Relaxed structures from a DFT study of these cases:
- solid HfBr4; molecular crystal, 8 formula units per primitive cell, hypothetical packing copied from the Ti analogue
- gaseous HfBr4; 8 formula units per primitive cell, hypothetical packing copied from the Ti analogue

They can include metastable forms, forms that only their symmetry keeps from distorting, and reference structures, such as a clean host or a free molecule. Many lattices were held, and may come from another functional.

The crystal (HfBr4), relaxed in rev-vdW-DF2 with the lattice free:
{"group": "Pa-3", "cell": {"a": 11.405}, "sites": [["Br", "8c", 0.2474, 0.7474, 0.7526], ["Br", "24d", 0.0021, 0.2482, 0.5054], ["Hf", "8c", 0.1284, 0.1284, 0.1284]]}
